Relaxed structures from a DFT study of a recoiling Si atom in Si3N4; β-Si3N4 structure, bonded to 4 N, 182-atom cell at 0 K, 41° from pointing at a bonded neighbour, on a line that passes 0.8 Å from the N atom 3.8 Å ahead

They can include metastable forms, forms that only their symmetry keeps from distorting, and reference structures, such as a clean host or a free molecule. Many lattices were held, and may come from another functional. Learned potentials proposed many of the starting structures, and made any amorphous part.

A supercell after a recoil (104 N and 78 Si atoms), relaxed in r2SCAN:
182
Lattice="11.4032 6.5836 0 11.4032 -6.5836 2.9051 7.6021 0 -11.6204" pbc="T T T"
N 12.722 -0.351 -10.811
Si 9.937 1.007 -10.8
Si 12.912 1.372 -10.81
N 11.323 2.045 -10.794
N 16.149 2.025 -10.831
Si 18.712 3.764 -10.817
N 20.294 4.476 -10.813
N 14.061 -2.344 -9.357
N 18.943 -2.346 -9.369
Si 9.721 -1.664 -9.362
Si 12.692 -1.315 -9.372
N 17.547 0.063 -9.385
N 25.122 0.056 -9.357
N 13.762 1.812 -9.36
N 21.353 1.827 -9.362
Si 15.354 2.527 -9.37
Si 22.936 2.523 -9.354
N 15.133 4.241 -9.367
N 17.905 4.27 -9.368
Si 16.505 5.297 -9.364
N 11.304 -2.344 -9.346
Si 17.337 -1.665 -9.31
Si 20.31 -1.307 -9.343
N 9.913 0.057 -9.33
N 16.478 -2.184 -8.008
Si 16.705 -5.188 -7.9
N 19.93 -4.596 -7.902
N 15.102 -4.54 -7.88
Si 14.956 -2.797 -7.902
Si 22.527 -2.815 -7.901
N 24.123 -2.138 -7.912
N 12.695 -0.358 -7.905
N 20.376 -0.353 -7.904
N 27.927 -0.348 -7.916
Si 9.923 1.018 -7.888
Si 17.558 0.963 -7.894
Si 25.149 0.998 -7.899
Si 12.934 1.361 -7.916
Si 20.515 1.362 -7.912
N 11.329 2.023 -7.854
N 16.181 2.047 -7.94
N 18.939 2.047 -7.944
N 23.734 2.006 -7.904
Si 18.689 3.74 -7.917
N 20.278 4.465 -7.911
N 16.527 6.236 -7.902
N 17.557 -4.816 -6.451
Si 19.105 -4.057 -6.451
N 11.338 -2.376 -6.451
Si 9.733 -1.812 -6.473
Si 24.942 -1.684 -6.454
Si 12.708 -1.346 -6.499
N 17.603 0.117 -6.465
N 13.845 1.775 -6.481
N 21.339 1.84 -6.454
Si 15.421 2.532 -6.474
Si 22.942 2.476 -6.452
Si 16.5 5.296 -6.454
N 19.042 -2.401 -6.433
N 14.108 -2.29 -6.429
N 21.772 -2.288 -6.444
Si 20.292 -1.31 -6.447
N 9.87 -0.005 -6.366
N 25.095 0.039 -6.448
N 15.139 4.236 -6.45
N 17.904 4.258 -6.448
Si 13.55 4.907 -6.449
Si 16.695 -5.189 -5.012
N 15.093 -4.55 -5.003
N 19.914 -4.606 -4.966
Si 14.967 -2.811 -4.998
Si 22.531 -2.824 -5
N 8.924 -2.234 -5.003
N 24.129 -2.156 -4.988
N 5.066 -0.334 -4.999
N 12.465 -0.277 -4.998
N 20.394 -0.349 -4.992
Si 8.159 0.28 -5.035
Si 10.795 0.548 -5.001
Si 17.546 0.954 -5.032
Si 25.143 0.987 -4.999
Si 20.515 1.364 -4.996
Si 13.09 1.479 -5.001
N 8.461 2.026 -5.005
N 18.929 2.026 -4.967
N 23.733 1.997 -4.996
N 11.471 2.063 -5.001
N 16.173 2.051 -4.991
Si 18.682 3.71 -4.997
Si 11.117 3.769 -5.002
N 12.716 4.446 -4.993
N 16.493 -2.225 -4.885
Si 19.099 -3.989 -3.567
N 11.326 -2.371 -3.551
N 14.075 -2.297 -3.557
Si 17.321 -1.65 -3.594
Si 20.326 -1.291 -3.553
N 9.873 0.001 -3.633
N 10.301 4.24 -3.557
N 17.542 -4.768 -3.544
Si 11.543 -4.1 -3.542
N 18.942 -2.303 -3.528
N 21.716 -2.347 -3.542
Si 9.726 -1.802 -3.532
Si 5.098 -1.284 -3.549
Si 12.687 -1.337 -3.495
N 25.105 0.047 -3.538
N 17.519 0.072 -3.534
N 6.131 1.835 -3.546
N 13.84 1.782 -3.517
N 21.349 1.839 -3.541
Si 15.407 2.549 -3.531
Si 7.698 2.592 -3.55
N 15.131 4.25 -3.535
N 17.905 4.269 -3.55
Si 13.542 4.923 -3.541
N 11.329 2.033 -2.156
Si 13.743 -5.575 -2.091
Si 16.679 -5.188 -2.1
N 12.336 -4.566 -2.085
N 15.101 -4.507 -2.104
Si 7.292 -2.828 -2.082
Si 14.93 -2.779 -2.107
N 8.881 -2.116 -2.093
N 16.507 -2.087 -2.074
N 5.137 -0.348 -2.094
N 12.696 -0.349 -2.09
N 20.372 -0.345 -2.096
Si 9.928 1.021 -2.121
Si 17.56 1.005 -2.096
Si 5.302 1.376 -2.089
Si 12.931 1.369 -2.084
Si 20.524 1.378 -2.087
N 8.524 2.017 -2.129
N 16.181 2.058 -2.073
N 18.936 2.052 -2.088
Si 11.115 3.761 -2.103
N 12.703 4.454 -2.096
N 11.322 -2.338 -0.659
N 9.916 0.069 -0.684
N 10.305 4.252 -0.656
N 13.712 -6.522 -0.636
Si 11.533 -4.055 -0.631
N 6.505 -2.316 -0.633
N 14.108 -2.307 -0.644
N 18.925 -2.3 -0.637
Si 9.73 -1.658 -0.637
Si 17.323 -1.633 -0.64
Si 5.105 -1.301 -0.64
Si 12.702 -1.305 -0.622
Si 20.319 -1.283 -0.645
N 2.32 0.057 -0.638
N 17.526 0.082 -0.63
N 6.148 1.819 -0.643
N 13.761 1.818 -0.644
N 21.354 1.832 -0.637
Si 7.732 2.522 -0.65
Si 15.349 2.532 -0.633
N 15.124 4.245 -0.636
Si 13.536 4.921 -0.641
Si 13.738 -5.57 0.818
N 12.34 -4.554 0.816
N 15.12 -4.532 0.811
Si 7.331 -2.8 0.833
Si 14.917 -2.812 0.811
N 8.905 -2.089 0.794
N 16.503 -2.113 0.812
N 12.738 -0.352 0.816
N 20.355 -0.347 0.805
Si 9.949 1.001 0.8
Si 17.555 1.023 0.821
Si 12.917 1.369 0.814
Si 20.522 1.383 0.819
N 16.144 2.031 0.818
N 11.329 2.051 0.776
N 18.934 2.061 0.822
N 18.935 -2.348 2.243
N 9.955 -4.773 2.264
Si 11.53 -4.056 2.278
N 14.117 -2.324 2.266
Si 17.343 -1.667 2.259
Si 20.309 -1.295 2.259

A supercell after a recoil (104 N and 78 Si atoms), relaxed in r2SCAN:
182
Lattice="11.4032 6.5836 0 11.4032 -6.5836 2.9051 7.6021 0 -11.6204" pbc="T T T"
N 12.753 -0.347 -10.831
Si 9.954 1.012 -10.829
Si 12.927 1.376 -10.837
N 16.153 2.031 -10.827
N 11.337 2.055 -10.845
Si 18.724 3.778 -10.824
N 20.309 4.485 -10.831
N 14.077 -2.357 -9.369
N 11.326 -2.338 -9.378
N 18.954 -2.343 -9.384
Si 9.741 -1.663 -9.372
Si 12.716 -1.309 -9.376
Si 20.312 -1.291 -9.356
N 9.943 0.057 -9.378
N 17.541 0.064 -9.377
N 25.114 0.055 -9.372
N 13.761 1.832 -9.386
N 21.362 1.841 -9.373
Si 15.353 2.531 -9.369
Si 22.946 2.533 -9.368
N 15.148 4.252 -9.363
N 17.923 4.277 -9.372
Si 16.528 5.301 -9.364
Si 17.344 -1.665 -9.32
N 16.498 -2.215 -8.018
N 18.944 2.048 -7.953
Si 16.718 -5.187 -7.898
N 15.115 -4.552 -7.893
N 19.939 -4.6 -7.925
Si 14.961 -2.81 -7.906
Si 22.537 -2.808 -7.912
N 24.136 -2.138 -7.915
N 12.743 -0.357 -7.926
N 20.382 -0.342 -7.92
N 27.938 -0.342 -7.913
Si 9.974 0.992 -7.925
Si 17.556 0.971 -7.889
Si 25.146 1.006 -7.91
Si 12.933 1.363 -7.931
Si 20.526 1.375 -7.92
N 11.341 2.045 -7.922
N 16.155 2.03 -7.929
N 23.739 2.016 -7.916
Si 18.731 3.747 -7.93
N 20.304 4.481 -7.919
N 16.559 6.231 -7.882
Si 19.12 -4.052 -6.475
N 11.338 -2.343 -6.469
N 21.776 -2.274 -6.464
Si 9.746 -1.683 -6.465
Si 24.955 -1.675 -6.457
Si 12.73 -1.312 -6.472
Si 20.3 -1.297 -6.468
N 25.1 0.047 -6.46
N 9.933 0.051 -6.46
N 17.591 0.108 -6.468
N 13.764 1.807 -6.474
N 21.35 1.84 -6.463
Si 15.354 2.49 -6.47
Si 22.94 2.525 -6.465
N 15.114 4.211 -6.456
N 17.915 4.229 -6.469
Si 13.54 4.909 -6.456
Si 16.483 5.22 -6.477
N 17.573 -4.827 -6.434
N 19.06 -2.397 -6.447
N 14.12 -2.328 -6.45
Si 6.813 0.275 -5.054
Si 16.699 -5.193 -4.996
N 15.099 -4.571 -4.971
N 19.961 -4.597 -5.015
Si 14.957 -2.823 -5.007
Si 22.542 -2.818 -5.024
N 8.912 -2.163 -5.018
N 24.127 -2.127 -5.001
N 5.181 -0.425 -5.014
N 12.699 -0.34 -5.029
N 20.392 -0.34 -5.007
Si 10.006 0.995 -5.016
Si 17.535 0.965 -5.049
Si 25.13 0.989 -5.009
Si 12.938 1.368 -5.023
Si 20.526 1.377 -5.009
N 16.145 2.026 -5.001
N 18.931 2.021 -4.962
N 23.738 2.02 -5.006
N 8.642 2.109 -5.014
N 11.356 2.055 -5.012
Si 18.722 3.717 -5.008
Si 11.13 3.762 -5.012
N 12.702 4.479 -5.002
N 16.533 -2.399 -4.847
Si 17.393 -1.675 -3.695
N 6.242 1.806 -3.656
Si 11.536 -4.05 -3.559
Si 19.275 -3.976 -3.592
N 11.31 -2.337 -3.56
N 21.733 -2.331 -3.562
N 14.062 -2.246 -3.575
Si 9.719 -1.677 -3.565
Si 5.086 -1.361 -3.555
Si 12.653 -1.263 -3.571
Si 20.367 -1.267 -3.567
N 9.923 0.057 -3.564
N 13.757 1.809 -3.56
Si 15.337 2.508 -3.561
N 15.108 4.225 -3.551
N 17.91 4.231 -3.551
N 10.315 4.261 -3.558
Si 13.535 4.93 -3.557
N 18.987 -2.308 -3.531
N 17.479 0.034 -3.545
N 25.13 0.051 -3.546
N 21.36 1.836 -3.55
Si 7.871 2.605 -3.543
N 17.651 -4.805 -3.439
Si 13.754 -5.571 -2.115
N 12.353 -4.544 -2.104
N 15.053 -4.41 -2.113
Si 16.698 -4.19 -2.107
Si 7.318 -2.835 -2.093
Si 14.756 -2.706 -2.113
N 8.891 -2.11 -2.11
N 5.168 -0.36 -2.134
N 12.696 -0.329 -2.103
N 20.378 -0.336 -2.104
Si 9.977 1 -2.103
Si 17.542 1.001 -2.12
Si 5.328 1.353 -2.132
Si 12.921 1.387 -2.105
Si 20.531 1.389 -2.1
N 8.572 2.029 -2.102
N 16.149 2.03 -2.105
N 18.928 2.032 -2.091
N 11.334 2.065 -2.115
Si 11.125 3.777 -2.1
N 12.702 4.493 -2.106
N 16.584 -2.371 -2.05
N 13.757 -6.512 -0.665
N 11.324 -2.333 -0.661
Si 5.128 -1.302 -0.653
Si 20.354 -1.261 -0.65
N 17.479 0.047 -0.665
N 2.356 0.071 -0.672
N 9.931 0.065 -0.657
N 6.168 1.815 -0.69
N 13.756 1.835 -0.655
Si 15.343 2.535 -0.654
N 10.314 4.275 -0.656
N 15.14 4.253 -0.665
Si 13.551 4.933 -0.656
Si 11.541 -4.046 -0.649
N 6.515 -2.33 -0.648
N 18.963 -2.307 -0.642
N 14.109 -2.214 -0.623
Si 9.726 -1.661 -0.65
Si 17.375 -1.657 -0.604
Si 12.659 -1.251 -0.633
N 21.364 1.832 -0.645
Si 7.752 2.53 -0.648
N 15.16 -4.516 0.738
Si 13.764 -5.562 0.788
N 12.367 -4.544 0.794
Si 7.334 -2.811 0.821
Si 14.927 -2.794 0.808
N 8.91 -2.105 0.787
N 16.535 -2.142 0.812
N 12.72 -0.324 0.816
N 20.348 -0.339 0.802
Si 9.956 1.005 0.811
Si 17.544 1.014 0.803
Si 12.918 1.395 0.806
Si 20.526 1.389 0.812
N 16.144 2.027 0.795
N 18.929 2.044 0.796
N 11.328 2.066 0.784
N 18.947 -2.34 2.243
N 9.967 -4.773 2.257
Si 11.543 -4.053 2.259
N 14.131 -2.307 2.251
Si 17.359 -1.666 2.27
Si 20.321 -1.285 2.26
